Relaxed surfaces of N3Hf4Ge2 (P-3m1)

Miller indices refer to the conventional cell with roughly a = 3.2 Å, c = 13.7 Å. A slab's termination, or an adsorbate's site, needn't be the most stable one. Unless it was free, the lattice is the bulk crystal's, which may come from another functional.

A (0001) slab (2 Ge, 4 Hf and 3 N atoms), relaxed in r2SCAN:
9
Lattice="3.1946 0 0 -1.5973 2.7666 0 0 0 27.1795" pbc="T T F"
Ge 1.597 0.922 7.402
Hf 0 0 9.708
N 0 1.844 10.986
Hf 1.597 0.922 12.24
N 0 0 13.59
Hf 0 1.844 14.939
N 1.597 0.922 16.193
Hf 0 0 17.472
Ge 0 1.844 19.778
